Relaxed point defects in Na8Bi7SbO24 (R3)

Each is one defect in a periodic cell, named by the atoms that it adds and removes. Nearby atoms may have rearranged, and its site needn't be the most stable one. Unless it was free, the lattice is the bulk crystal's, which may come from another functional.

One interstitial O atom (Bi14Na16O49Sb2, charge -2), loosely relaxed in r2SCAN:
81
Lattice="-5.5534 -9.6187 0 -11.1068 0 0 0 -6.4125 -10.6052" pbc="T T T"
Na -11.114 -9.592 -10.374
Na -13.901 -14.435 -10.14
Na -8.265 -14.422 -10.093
Na -5.529 -9.654 -10.118
O -3.325 -9.485 -9.326
O -9.575 -12.739 -9.2
O -12.003 -11.544 -9.241
O -9.012 -9.573 -9.223
O -12.185 -7.776 -9.215
O -9.261 -6.7 -9.17
O -3.754 -6.631 -9.158
O -11.834 -14.314 -9.117
O -6.639 -7.866 -9.137
O -6.231 -14.242 -8.963
O -15.035 -12.753 -9.022
O -6.485 -11.492 -9.014
Bi -13.841 -11.227 -8.264
Bi -8.388 -11.303 -8.186
Bi -11.068 -6.367 -8.11
Bi -5.549 -6.395 -8.089
Sb -11.14 -12.837 -7.914
Bi -2.738 -8.019 -7.858
Bi -8.326 -8.075 -7.816
Bi -5.542 -12.751 -7.393
O -4.352 -11.006 -6.996
O -7.62 -12.717 -6.854
O -12.816 -12.582 -6.896
O -10.139 -11.453 -6.923
O -13.072 -9.705 -6.896
O -7.719 -9.782 -6.765
O -10.14 -7.831 -6.797
O -4.537 -7.746 -6.756
O -1.64 -6.605 -6.76
O -4.936 -4.768 -6.83
O -7.199 -6.638 -6.73
O -10.292 -4.991 -6.695
Na -11.078 -9.692 -5.785
Na -2.856 -4.903 -5.72
Na -8.211 -4.777 -5.694
Na -5.634 -9.694 -5.614
O -5.55 -12.255 -5.283
Na -13.943 -11.162 -4.991
Na -8.338 -11.297 -4.935
Na -11.063 -6.498 -4.884
Na -5.564 -6.452 -4.844
O -11.778 -11.182 -3.854
O -12.145 -8.321 -3.855
O -12.249 -4.809 -3.861
O -3.748 -3.523 -3.853
O -9.419 -9.434 -3.84
O -8.978 -6.353 -3.804
O -3.518 -6.39 -3.794
O -6.628 -4.728 -3.763
O -9.088 -3.395 -3.806
O -15.141 -9.516 -3.749
O -6.419 -8.199 -3.65
O -6.603 -10.855 -3.53
Bi -11.127 -3.103 -3.185
Bi -13.948 -8.08 -2.766
Bi -5.525 -3.256 -2.776
Bi -8.294 -8.014 -2.728
Bi -11.099 -9.642 -2.518
Bi -2.729 -4.849 -2.473
Sb -5.593 -9.607 -2.409
Bi -8.357 -4.785 -2.429
O -10.237 -4.496 -1.599
O -1.605 -3.342 -1.594
O -10.429 -1.634 -1.604
O -4.819 -1.695 -1.47
O -12.909 -9.425 -1.449
O -4.494 -8.295 -1.396
O -9.999 -8.213 -1.433
O -13.232 -6.575 -1.404
O -4.533 -4.595 -1.403
O -7.149 -3.391 -1.375
O -7.234 -9.261 -1.321
O -7.7 -6.466 -1.338
Na -11.087 -6.392 -0.501
Na -8.391 -1.629 -0.481
Na -2.693 -1.585 -0.53
Na -5.554 -6.447 -0.237

One interstitial O atom (Bi14Na16O49Sb2, charge -1, atomic moments summing to 0.8 μB), loosely relaxed in r2SCAN:
81
Lattice="-5.5534 -9.6187 0 -11.1068 0 0 0 -6.4125 -10.6052" pbc="T T T"
Na -11.106 -9.609 -10.309
Na -13.875 -14.448 -10.15
Na -8.286 -14.435 -10.124
Na -5.525 -9.64 -10.147
O -9.524 -12.737 -9.166
O -11.968 -11.541 -9.194
O -8.999 -9.578 -9.199
O -3.367 -9.53 -9.249
O -12.202 -7.819 -9.209
O -9.265 -6.709 -9.186
O -3.746 -6.658 -9.162
O -11.796 -14.306 -9.118
O -15.007 -12.717 -9.081
O -6.639 -7.863 -9.142
O -6.224 -14.282 -9.047
O -6.476 -11.469 -9.029
Bi -13.805 -11.246 -8.21
Bi -8.366 -11.292 -8.15
Bi -11.073 -6.402 -8.145
Bi -5.538 -6.4 -8.096
Sb -11.093 -12.852 -7.893
Bi -8.315 -8.063 -7.813
Bi -2.747 -8.029 -7.836
Bi -5.527 -12.799 -7.565
O -12.773 -12.606 -6.877
O -10.095 -11.474 -6.876
O -4.295 -11.205 -6.853
O -7.536 -12.723 -6.831
O -13.083 -9.709 -6.85
O -10.134 -7.819 -6.802
O -4.545 -7.763 -6.752
O -1.63 -6.594 -6.777
O -10.284 -4.978 -6.768
O -4.904 -4.792 -6.824
O -7.7 -9.772 -6.75
O -7.193 -6.623 -6.738
Na -11.063 -9.672 -5.775
Na -5.609 -9.698 -5.653
Na -2.845 -4.9 -5.713
Na -8.223 -4.773 -5.727
O -5.653 -12.383 -5.355
Na -8.403 -11.259 -4.904
Na -13.852 -11.134 -4.936
Na -11.08 -6.462 -4.896
Na -5.575 -6.441 -4.845
O -11.762 -11.157 -3.86
O -12.152 -8.311 -3.857
O -15.153 -9.524 -3.755
O -9.434 -9.415 -3.843
O -3.509 -6.372 -3.807
O -8.996 -6.324 -3.823
O -12.253 -4.739 -3.846
O -6.668 -4.673 -3.807
O -3.75 -3.509 -3.844
O -9.192 -3.352 -3.832
O -6.444 -8.226 -3.686
O -6.574 -10.906 -3.549
Bi -11.149 -3.108 -3.033
Bi -13.957 -8.073 -2.777
Bi -5.537 -3.231 -2.786
Bi -8.309 -8 -2.743
Bi -11.103 -9.62 -2.507
Bi -8.365 -4.765 -2.465
Bi -2.759 -4.844 -2.459
Sb -5.605 -9.594 -2.422
O -10.214 -4.49 -1.562
O -10.452 -1.605 -1.559
O -12.921 -9.411 -1.451
O -1.631 -3.369 -1.517
O -4.836 -1.684 -1.464
O -4.508 -8.277 -1.423
O -10.001 -8.189 -1.431
O -13.239 -6.564 -1.413
O -7.7 -6.446 -1.378
O -4.572 -4.585 -1.416
O -7.186 -3.363 -1.415
O -7.251 -9.266 -1.349
Na -11.1 -6.384 -0.481
Na -8.39 -1.615 -0.467
Na -2.714 -1.58 -0.501
Na -5.556 -6.448 -0.317

One interstitial Bi atom (Bi15Na16O48Sb2, charge +5), loosely relaxed in r2SCAN:
81
Lattice="-5.5534 -9.6187 0 -11.1068 0 0 0 -6.4125 -10.6052" pbc="T T T"
Na -5.591 -9.584 -10.259
Na -8.313 -14.358 -10.215
Na -11.142 -9.562 -10.243
Na -13.813 -14.392 -9.994
O -3.388 -9.602 -9.353
O -3.865 -6.603 -9.311
O -12.205 -7.668 -9.207
O -6.266 -14.242 -9.078
O -9.503 -12.706 -9.054
O -14.979 -12.636 -9.126
O -11.958 -11.48 -9.094
O -9.098 -9.485 -9.14
O -6.706 -7.861 -9.125
O -9.273 -6.588 -9.103
O -6.561 -11.42 -8.989
O -11.782 -14.24 -8.922
Bi -13.808 -11.211 -8.135
Bi -8.435 -11.17 -8.122
Bi -2.842 -7.999 -8.132
Bi -5.596 -6.428 -8.118
Bi -11.068 -6.297 -8.1
Sb -11.085 -12.753 -7.801
Bi -8.371 -7.992 -7.772
Bi -5.491 -12.757 -7.75
O -13.19 -9.536 -6.893
O -12.75 -12.519 -6.767
O -4.495 -7.732 -6.836
O -10.029 -11.484 -6.736
O -4.368 -11.308 -6.745
O -7.751 -9.717 -6.721
O -10.226 -7.701 -6.75
O -7.175 -6.579 -6.71
O -1.878 -6.383 -6.743
O -10.466 -4.834 -6.666
O -4.694 -4.767 -6.736
O -7.442 -12.692 -6.648
Na -11.068 -9.667 -5.81
Na -5.643 -9.572 -5.801
Na -8.3 -4.733 -5.772
Bi -2.807 -4.735 -5.662
Na -13.906 -8.107 -5.312
Na -13.91 -11.243 -4.863
Na -8.354 -11.011 -4.819
Na -10.952 -6.438 -4.78
Na -5.736 -6.386 -4.794
O -3.719 -3.467 -4.073
O -3.417 -6.207 -4.031
O -1.243 -4.588 -4.046
O -9.335 -3.443 -3.951
O -11.825 -10.987 -3.909
O -6.23 -10.983 -3.896
O -9.492 -9.289 -3.912
O -8.903 -6.285 -3.9
O -6.719 -4.54 -3.945
O -15.016 -9.371 -3.768
O -6.452 -8.273 -3.837
O -12.219 -8.156 -3.753
Bi -11.081 -3.071 -2.91
Bi -5.649 -3.107 -2.927
Bi -8.282 -7.963 -2.809
Sb -5.573 -9.56 -2.582
Bi -11.065 -9.534 -2.505
Bi -13.913 -8.062 -2.523
Bi -8.363 -4.756 -2.522
Bi -2.812 -4.747 -2.477
O -10.229 -4.491 -1.564
O -4.663 -4.516 -1.624
O -1.662 -3.283 -1.602
O -4.797 -1.687 -1.605
O -10.461 -1.517 -1.587
O -7.238 -9.332 -1.543
O -4.582 -8.21 -1.452
O -7.25 -3.286 -1.526
O -9.947 -8.133 -1.447
O -13.291 -6.404 -1.389
O -7.658 -6.417 -1.447
O -12.813 -9.328 -1.292
Na -2.749 -1.488 -0.661
Na -11.053 -6.351 -0.428
Na -5.578 -6.389 -0.429
Na -8.404 -1.568 -0.434

One interstitial Bi atom (Bi15Na16O48Sb2, charge +3), loosely relaxed in r2SCAN:
81
Lattice="-5.5534 -9.6187 0 -11.1068 0 0 0 -6.4125 -10.6052" pbc="T T T"
Na -13.745 -14.45 -10.089
Na -8.467 -14.385 -10.106
Na -11.154 -9.646 -10.147
Na -5.555 -9.418 -10.134
O -11.729 -14.205 -9.167
O -15.053 -12.64 -9.196
O -9.522 -12.619 -9.175
O -12.017 -11.487 -9.174
O -6.521 -11.487 -9.25
O -3.415 -9.513 -9.214
O -9.036 -9.443 -9.214
O -6.719 -7.693 -9.22
O -3.759 -6.649 -9.194
O -6.193 -14.321 -9.12
O -12.175 -7.738 -9.082
O -9.414 -6.565 -9.08
Bi -13.824 -11.191 -8.16
Bi -8.406 -11.162 -8.181
Bi -5.556 -6.306 -8.132
Sb -11.105 -12.771 -7.887
Bi -2.804 -7.982 -7.818
Bi -8.32 -7.947 -7.826
Bi -11.12 -6.378 -7.835
Bi -5.565 -12.754 -7.719
O -12.812 -12.57 -6.882
O -10.084 -11.405 -6.873
O -7.413 -12.508 -6.818
O -4.392 -11.319 -6.802
O -13.196 -9.664 -6.793
O -7.647 -9.684 -6.845
O -4.604 -7.681 -6.79
O -7.214 -6.503 -6.784
O -4.9 -4.713 -6.848
O -1.736 -6.55 -6.655
O -10.063 -7.736 -6.633
O -10.449 -4.785 -6.62
Na -5.566 -9.546 -5.906
Na -8.256 -4.717 -5.755
Na -2.86 -4.724 -5.75
Na -11.116 -9.632 -5.747
Na -8.361 -11.178 -4.943
Na -13.905 -11.128 -4.929
Na -5.556 -6.355 -4.934
Na -11.107 -6.353 -4.732
O -6.225 -11.037 -3.982
O -15.061 -9.343 -3.934
O -6.536 -8.226 -3.938
O -12.228 -4.554 -3.871
O -9.29 -3.375 -3.874
O -11.863 -11.062 -3.841
O -9.476 -9.455 -3.845
O -12.092 -8.192 -3.825
O -9.013 -6.304 -3.802
O -3.506 -6.246 -3.822
O -6.68 -4.63 -3.832
O -3.766 -3.389 -3.805
Bi -11.102 -3.093 -2.859
Sb -5.577 -9.562 -2.822
Bi -13.915 -7.954 -2.834
Bi -8.336 -8.033 -2.841
Bi -5.601 -3.132 -2.843
Bi -11.14 -9.558 -2.483
Bi -8.374 -4.749 -2.515
Bi -2.742 -4.734 -2.505
O -10.43 -1.427 -1.67
O -7.185 -9.384 -1.625
O -4.633 -8.198 -1.603
O -12.982 -9.296 -1.457
O -10.156 -4.445 -1.464
O -1.642 -3.263 -1.479
O -9.941 -8.167 -1.434
O -7.598 -6.471 -1.435
O -13.323 -6.449 -1.401
O -4.593 -4.526 -1.421
O -7.184 -3.421 -1.414
O -4.939 -1.653 -1.448
Na -11.132 -6.355 -0.47
Na -8.31 -1.625 -0.52
Na -2.852 -1.54 -0.504
Bi -5.544 -6.309 -0.43
Na -11.101 -0.072 -0.023

One interstitial Bi atom (Bi15Na16O48Sb2, charge +4, atomic moments summing to 0.9 μB), loosely relaxed in r2SCAN:
81
Lattice="-5.5534 -9.6187 0 -11.1068 0 0 0 -6.4125 -10.6052" pbc="T T T"
Na -13.729 -14.464 -10.089
Na -8.478 -14.392 -10.104
Na -11.155 -9.641 -10.147
Na -5.563 -9.41 -10.13
O -15.078 -12.644 -9.269
O -6.517 -11.51 -9.305
O -6.182 -14.301 -9.188
O -11.72 -14.211 -9.169
O -9.529 -12.625 -9.186
O -12.014 -11.488 -9.188
O -3.423 -9.507 -9.224
O -9.037 -9.437 -9.221
O -6.718 -7.684 -9.215
O -3.761 -6.651 -9.19
O -12.179 -7.74 -9.085
O -9.412 -6.573 -9.084
Bi -13.819 -11.176 -8.188
Bi -8.432 -11.162 -8.198
Bi -5.551 -6.305 -8.12
Sb -11.111 -12.777 -7.892
Bi -8.309 -7.954 -7.823
Bi -2.81 -7.975 -7.816
Bi -11.109 -6.397 -7.843
Bi -5.573 -12.762 -7.739
O -12.841 -12.579 -6.915
O -7.421 -12.514 -6.854
O -10.095 -11.408 -6.879
O -7.629 -9.707 -6.87
O -4.394 -11.326 -6.848
O -13.202 -9.665 -6.803
O -4.597 -7.674 -6.773
O -7.212 -6.511 -6.774
O -4.911 -4.706 -6.837
O -1.726 -6.534 -6.67
O -10.448 -4.787 -6.653
O -10.051 -7.738 -6.63
Na -5.561 -9.547 -5.91
Na -11.117 -9.63 -5.751
Na -8.258 -4.719 -5.757
Na -2.868 -4.728 -5.75
Na -8.361 -11.189 -4.946
Na -13.913 -11.127 -4.932
Na -5.559 -6.349 -4.926
Na -11.095 -6.341 -4.73
O -6.219 -11.032 -3.983
O -15.058 -9.326 -3.893
O -6.534 -8.221 -3.929
O -12.232 -4.548 -3.865
O -9.293 -3.38 -3.871
O -11.867 -11.057 -3.842
O -9.473 -9.463 -3.845
O -12.075 -8.183 -3.82
O -9.007 -6.303 -3.752
O -3.5 -6.242 -3.809
O -6.688 -4.628 -3.821
O -3.773 -3.395 -3.758
Bi -11.101 -3.091 -2.855
Sb -5.586 -9.56 -2.816
Bi -8.336 -8.05 -2.837
Bi -13.891 -7.938 -2.827
Bi -5.621 -3.125 -2.839
Bi -11.135 -9.561 -2.482
Bi -8.371 -4.729 -2.496
Bi -2.734 -4.741 -2.487
O -10.428 -1.413 -1.668
O -7.185 -9.387 -1.617
O -4.652 -8.144 -1.561
O -12.981 -9.29 -1.454
O -1.642 -3.263 -1.467
O -9.927 -8.17 -1.428
O -7.535 -6.467 -1.407
O -13.309 -6.448 -1.385
O -4.628 -4.595 -1.395
O -10.151 -4.437 -1.449
O -7.189 -3.397 -1.402
O -4.938 -1.663 -1.444
Na -11.123 -6.359 -0.47
Na -8.314 -1.608 -0.509
Na -2.852 -1.537 -0.499
Bi -5.547 -6.331 -0.399
Na -11.109 -0.081 -0.022

One interstitial Sb atom (Bi14Na16O48Sb3, charge +5), loosely relaxed in r2SCAN:
81
Lattice="-5.5534 -9.6187 0 -11.1068 0 0 0 -6.4125 -10.6052" pbc="T T T"
Na -5.587 -6.45 -10.589
Sb -8.287 -14.398 -10.257
Na -13.867 -14.33 -10.138
Na -11.059 -9.613 -10.144
Na -5.507 -9.637 -10.138
O -6.551 -14.328 -9.269
O -12.173 -7.807 -9.251
O -9.281 -12.944 -9.232
O -15.023 -12.589 -9.199
O -11.96 -11.579 -9.214
O -6.51 -11.46 -9.218
O -8.922 -9.485 -9.192
O -3.388 -9.457 -9.183
O -9.201 -6.614 -9.163
O -3.603 -6.309 -9.239
O -11.722 -14.365 -9.08
O -6.499 -7.741 -9.004
Bi -13.8 -11.213 -8.156
Bi -8.288 -11.184 -8.163
Bi -11.048 -6.399 -8.198
Sb -11.126 -12.849 -7.919
Bi -5.516 -12.682 -7.794
Bi -8.275 -7.989 -7.757
Bi -2.639 -8.008 -7.831
Bi -5.533 -6.317 -7.794
O -10.041 -11.473 -7.059
O -10.396 -4.828 -6.953
O -12.786 -12.614 -6.896
O -7.334 -12.515 -6.784
O -4.347 -11.312 -6.769
O -13.088 -9.707 -6.821
O -10.111 -7.714 -6.796
O -1.589 -6.515 -6.84
O -7.653 -9.71 -6.742
O -4.391 -7.678 -6.729
O -4.855 -4.66 -6.73
O -7.188 -6.605 -6.549
Na -11 -9.674 -5.961
Na -5.515 -9.585 -5.653
Na -2.736 -4.763 -5.731
Na -8.294 -4.706 -5.672
Na -13.886 -11.161 -4.883
Na -11.088 -6.369 -4.886
Na -8.247 -11.213 -4.846
Na -5.531 -6.414 -4.643
O -11.718 -11.238 -4.019
O -9.371 -9.336 -3.85
O -12.123 -8.24 -3.941
O -3.7 -3.448 -3.855
O -3.418 -6.317 -3.843
O -12.152 -4.555 -3.847
O -15.076 -9.492 -3.687
O -6.682 -4.734 -3.677
O -9.265 -3.368 -3.742
O -6.321 -10.934 -3.602
O -6.403 -8.235 -3.562
O -9.033 -6.266 -3.598
Bi -11.146 -9.673 -2.793
Bi -13.917 -8.005 -2.773
Bi -5.486 -3.232 -2.803
Bi -11.095 -3.099 -2.752
Bi -8.27 -7.968 -2.737
Bi -2.703 -4.796 -2.504
Sb -5.497 -9.583 -2.359
Bi -8.325 -4.678 -2.335
O -4.832 -1.556 -1.55
O -12.781 -9.361 -1.502
O -4.449 -8.251 -1.368
O -13.206 -6.52 -1.437
O -4.484 -4.48 -1.415
O -1.582 -3.429 -1.385
O -7.116 -3.271 -1.381
O -10.493 -1.547 -1.36
O -10.094 -4.434 -1.322
O -7.302 -9.218 -1.186
O -9.756 -8.205 -1.127
O -7.686 -6.575 -1.094
Na -11.146 -6.288 -0.546
Na -5.401 -6.338 -0.479
Na -2.681 -1.692 -0.53
Na -8.411 -1.558 -0.46

One interstitial Sb atom (Bi14Na16O48Sb3, charge +3), loosely relaxed in r2SCAN:
81
Lattice="-5.5534 -9.6187 0 -11.1068 0 0 0 -6.4125 -10.6052" pbc="T T T"
Na -11.131 -9.569 -10.262
Na -8.317 -14.352 -10.215
Na -5.592 -9.573 -10.249
Na -13.831 -14.374 -10.005
O -3.407 -9.588 -9.323
O -12.194 -7.703 -9.269
O -3.864 -6.597 -9.318
O -6.249 -14.24 -9.105
O -9.513 -12.68 -9.082
O -14.981 -12.619 -9.119
O -11.966 -11.451 -9.084
O -9.083 -9.471 -9.141
O -6.693 -7.832 -9.108
O -9.274 -6.582 -9.099
O -11.795 -14.217 -8.982
O -6.561 -11.409 -9.026
Bi -13.816 -11.195 -8.114
Bi -8.426 -11.165 -8.126
Bi -2.813 -7.974 -8.123
Bi -5.581 -6.376 -8.107
Bi -11.093 -6.323 -8.112
Sb -11.094 -12.756 -7.819
Bi -5.511 -12.753 -7.76
Bi -8.359 -7.976 -7.762
O -13.203 -9.54 -6.865
O -12.762 -12.529 -6.775
O -10.042 -11.466 -6.76
O -4.49 -7.709 -6.834
O -1.856 -6.394 -6.826
O -4.706 -4.735 -6.781
O -7.464 -12.705 -6.679
O -4.38 -11.312 -6.734
O -7.736 -9.712 -6.721
O -10.207 -7.708 -6.745
O -7.174 -6.558 -6.701
O -10.468 -4.837 -6.69
Na -11.07 -9.658 -5.802
Na -5.628 -9.557 -5.794
Na -8.306 -4.733 -5.764
Sb -2.796 -4.672 -5.72
Na -13.896 -8.052 -5.304
Na -13.917 -11.223 -4.841
Na -8.357 -11.053 -4.832
Na -10.985 -6.401 -4.794
Na -5.669 -6.375 -4.792
O -3.749 -3.543 -4.071
O -1.263 -4.56 -4.044
O -11.817 -11.006 -3.909
O -6.23 -10.985 -3.902
O -9.476 -9.324 -3.905
O -8.924 -6.295 -3.897
O -6.715 -4.562 -3.929
O -9.329 -3.449 -3.947
O -15.011 -9.38 -3.762
O -6.434 -8.261 -3.834
O -12.205 -8.164 -3.753
O -3.419 -6.339 -3.835
Bi -11.107 -3.104 -2.921
Bi -5.615 -3.122 -2.92
Bi -8.275 -7.974 -2.822
Sb -5.561 -9.577 -2.585
Bi -11.084 -9.533 -2.512
Bi -13.93 -8.021 -2.518
Bi -8.356 -4.76 -2.52
Bi -2.807 -4.778 -2.463
O -7.245 -9.357 -1.562
O -10.21 -4.505 -1.555
O -4.651 -4.509 -1.576
O -1.673 -3.292 -1.582
O -4.813 -1.666 -1.586
O -10.462 -1.548 -1.6
O -9.945 -8.127 -1.465
O -7.644 -6.432 -1.457
O -7.243 -3.282 -1.53
O -4.59 -8.262 -1.417
O -12.828 -9.328 -1.299
O -13.269 -6.406 -1.315
Na -2.749 -1.505 -0.655
Na -11.072 -6.364 -0.425
Na -5.563 -6.393 -0.429
Na -8.409 -1.559 -0.438

One interstitial Sb atom (Bi14Na16O48Sb3, charge +4, atomic moments summing to 0.8 μB), loosely relaxed in r2SCAN:
81
Lattice="-5.5534 -9.6187 0 -11.1068 0 0 0 -6.4125 -10.6052" pbc="T T T"
Na -5.589 -9.584 -10.254
Na -8.314 -14.357 -10.184
Na -11.14 -9.569 -10.244
Na -13.817 -14.385 -9.974
O -3.383 -9.602 -9.337
O -3.871 -6.611 -9.311
O -12.199 -7.667 -9.202
O -6.249 -14.229 -9.075
O -9.514 -12.695 -9.053
O -14.99 -12.634 -9.093
O -11.96 -11.489 -9.076
O -9.096 -9.484 -9.126
O -6.703 -7.853 -9.103
O -9.279 -6.585 -9.084
O -6.562 -11.41 -8.967
O -11.778 -14.236 -8.896
Bi -13.808 -11.214 -8.113
Bi -8.438 -11.173 -8.105
Bi -2.835 -7.993 -8.121
Bi -5.585 -6.422 -8.092
Bi -11.08 -6.291 -8.08
Sb -11.074 -12.758 -7.775
Bi -8.372 -7.988 -7.755
Bi -5.512 -12.753 -7.709
O -13.186 -9.535 -6.873
O -4.497 -7.748 -6.827
O -12.74 -12.527 -6.741
O -10.046 -11.451 -6.735
O -4.365 -11.302 -6.715
O -7.75 -9.72 -6.703
O -10.229 -7.697 -6.728
O -7.17 -6.58 -6.684
O -1.931 -6.268 -6.709
O -10.438 -4.835 -6.658
O -4.593 -4.757 -6.708
O -7.51 -12.799 -6.631
Na -11.068 -9.648 -5.789
Na -5.639 -9.556 -5.796
Na -8.295 -4.736 -5.766
Sb -2.818 -4.733 -5.654
Na -13.888 -8.069 -5.319
Na -13.911 -11.227 -4.859
Na -8.36 -11.05 -4.839
Na -10.982 -6.399 -4.789
Na -5.698 -6.38 -4.8
O -3.379 -6.148 -4.162
O -3.724 -3.51 -4.167
O -1.284 -4.55 -4.145
O -6.736 -4.569 -3.952
O -9.326 -3.448 -3.963
O -11.824 -10.991 -3.913
O -6.228 -10.964 -3.921
O -9.473 -9.318 -3.895
O -8.932 -6.297 -3.885
O -15.018 -9.357 -3.788
O -6.446 -8.25 -3.826
O -12.201 -8.172 -3.761
Bi -5.644 -3.128 -2.961
Bi -11.09 -3.072 -2.949
Bi -8.281 -7.967 -2.801
Sb -5.573 -9.561 -2.59
Bi -11.059 -9.551 -2.498
Bi -13.901 -8.075 -2.525
Bi -8.37 -4.761 -2.518
Bi -2.809 -4.749 -2.542
O -4.661 -4.541 -1.669
O -10.244 -4.494 -1.582
O -1.672 -3.275 -1.649
O -4.795 -1.709 -1.616
O -10.449 -1.524 -1.618
O -7.237 -9.348 -1.546
O -4.579 -8.222 -1.453
O -7.245 -3.286 -1.545
O -9.949 -8.141 -1.44
O -13.28 -6.398 -1.429
O -7.662 -6.422 -1.436
O -12.813 -9.342 -1.291
Na -2.749 -1.51 -0.663
Na -11.064 -6.352 -0.416
Na -5.568 -6.396 -0.411
Na -8.404 -1.575 -0.421

O in place of one Na atom (Bi14Na15O49Sb2, charge +1), loosely relaxed in r2SCAN:
80
Lattice="-5.5534 -9.6187 0 -11.1068 0 0 0 -6.4125 -10.6052" pbc="T T T"
Na -13.908 -14.457 -10.173
Na -11.147 -9.675 -10.217
Na -5.615 -9.608 -10.17
Na -8.339 -14.434 -10.127
O -3.5 -9.645 -9.196
O -9.087 -9.499 -9.17
O -12.271 -7.912 -9.169
O -6.744 -7.809 -9.177
O -3.826 -6.712 -9.224
O -11.845 -14.264 -9.136
O -9.573 -12.699 -9.133
O -12.076 -11.538 -9.134
O -6.634 -11.47 -9.143
O -15.072 -12.76 -9.03
O -9.377 -6.574 -9.038
O -6.253 -14.363 -8.938
Bi -13.884 -11.289 -8.088
Bi -8.479 -11.212 -8.123
Bi -5.603 -6.368 -8.144
Bi -11.204 -6.529 -8.011
Sb -11.161 -12.84 -7.871
Bi -2.879 -8.082 -7.868
Bi -8.358 -8.003 -7.783
Bi -5.677 -12.724 -7.735
O -4.932 -4.785 -6.851
O -12.842 -12.647 -6.816
O -10.17 -11.457 -6.841
O -13.261 -9.731 -6.769
O -7.723 -9.728 -6.763
O -4.652 -7.753 -6.797
O -7.231 -6.568 -6.752
O -1.814 -6.618 -6.814
O -7.492 -12.555 -6.742
O -4.466 -11.385 -6.704
O -10.161 -7.815 -6.72
O -10.582 -4.827 -6.361
Na -2.886 -4.864 -5.792
Na -11.143 -9.59 -5.696
Na -5.604 -9.585 -5.716
Na -8.28 -4.828 -5.651
O -11.217 -5.311 -5.087
Na -13.812 -11.181 -4.89
Na -8.319 -11.237 -4.859
Na -5.554 -6.431 -4.898
O -11.989 -4.335 -4.445
O -3.392 -6.35 -3.88
O -11.745 -11.131 -3.845
O -6.218 -11.018 -3.823
O -15.045 -9.521 -3.812
O -9.379 -9.485 -3.798
O -12.068 -8.321 -3.844
O -6.406 -8.277 -3.784
O -8.862 -6.344 -3.83
O -6.586 -4.68 -3.804
O -3.701 -3.511 -3.828
O -9.121 -3.411 -3.845
Bi -10.942 -3.092 -2.901
Bi -13.86 -8.094 -2.828
Bi -8.254 -8.036 -2.777
Bi -5.549 -3.188 -2.794
Bi -11.06 -9.607 -2.467
Sb -5.52 -9.588 -2.545
Bi -8.263 -4.852 -2.454
Bi -2.875 -4.883 -2.45
O -1.583 -3.446 -1.704
O -7.18 -9.384 -1.484
O -4.462 -8.243 -1.527
O -13.186 -6.524 -1.462
O -10.139 -4.53 -1.532
O -10.425 -1.559 -1.524
O -12.876 -9.37 -1.412
O -9.914 -8.207 -1.41
O -7.627 -6.524 -1.357
O -4.613 -4.584 -1.403
O -7.203 -3.36 -1.43
O -4.82 -1.706 -1.444
Na -11.081 -6.426 -0.459
Na -2.686 -1.591 -0.521
Na -5.546 -6.494 -0.388
Na -8.365 -1.59 -0.433

O in place of one Na atom (Bi14Na15O49Sb2, charge +3), loosely relaxed in r2SCAN:
80
Lattice="-5.5534 -9.6187 0 -11.1068 0 0 0 -6.4125 -10.6052" pbc="T T T"
Na -13.837 -14.401 -10.201
Na -8.325 -14.41 -10.191
Na -5.604 -9.669 -10.202
Na -11.091 -9.566 -10.06
O -3.396 -9.605 -9.298
O -15.041 -12.677 -9.199
O -12.005 -11.494 -9.151
O -6.597 -11.514 -9.178
O -8.976 -9.54 -9.16
O -9.154 -6.657 -9.192
O -3.725 -6.641 -9.153
O -11.801 -14.238 -9.146
O -9.523 -12.716 -9.116
O -6.569 -7.857 -9.141
O -6.289 -14.377 -9.047
O -12.21 -7.72 -8.868
Bi -13.848 -11.31 -8.171
Bi -8.393 -11.264 -8.105
Bi -10.852 -6.319 -8.107
Bi -5.562 -6.319 -8.134
Sb -11.116 -12.806 -7.877
Bi -2.909 -8.143 -7.912
Bi -5.574 -12.752 -7.789
Bi -8.226 -8.068 -7.804
O -12.811 -12.612 -6.853
O -10.09 -11.477 -6.816
O -4.401 -11.314 -6.816
O -13.206 -9.706 -6.819
O -10.058 -7.738 -6.796
O -10.316 -4.784 -6.774
O -4.944 -4.759 -6.834
O -7.362 -12.567 -6.715
O -7.653 -9.765 -6.737
O -4.523 -7.663 -6.715
O -7.162 -6.601 -6.746
O -12.482 -6.274 -5.946
Na -11.076 -9.573 -5.775
Na -5.552 -9.602 -5.711
Na -8.29 -4.828 -5.729
Na -3.043 -4.585 -5.725
Na -13.878 -11.213 -4.942
Na -8.333 -11.187 -4.86
Na -5.63 -6.427 -4.886
O -11.778 -6.137 -4.868
O -12.154 -5.075 -4.176
O -11.805 -11.068 -3.891
O -9.456 -9.447 -3.871
O -12.174 -8.261 -3.9
O -3.512 -6.362 -3.859
O -8.95 -6.321 -3.87
O -6.667 -4.611 -3.883
O -9.303 -3.449 -3.88
O -6.264 -11.1 -3.767
O -15.111 -9.575 -3.778
O -6.469 -8.333 -3.824
O -3.72 -3.49 -3.787
Bi -13.965 -8.108 -2.817
Bi -8.319 -8.031 -2.83
Bi -5.619 -3.142 -2.841
Bi -10.969 -3.075 -2.726
Bi -11.097 -9.574 -2.51
Sb -5.6 -9.589 -2.521
Bi -8.31 -4.844 -2.498
Bi -2.994 -4.909 -2.397
O -1.64 -3.499 -1.674
O -12.911 -9.358 -1.462
O -7.278 -9.391 -1.513
O -9.976 -8.172 -1.458
O -4.545 -8.239 -1.52
O -13.247 -6.542 -1.468
O -7.277 -3.327 -1.5
O -4.892 -1.678 -1.483
O -7.653 -6.524 -1.438
O -4.746 -4.566 -1.419
O -10.123 -4.502 -1.439
O -10.506 -1.521 -1.419
Na -2.777 -1.6 -0.579
Na -11.102 -6.394 -0.455
Na -5.611 -6.493 -0.398
Na -8.348 -1.575 -0.442
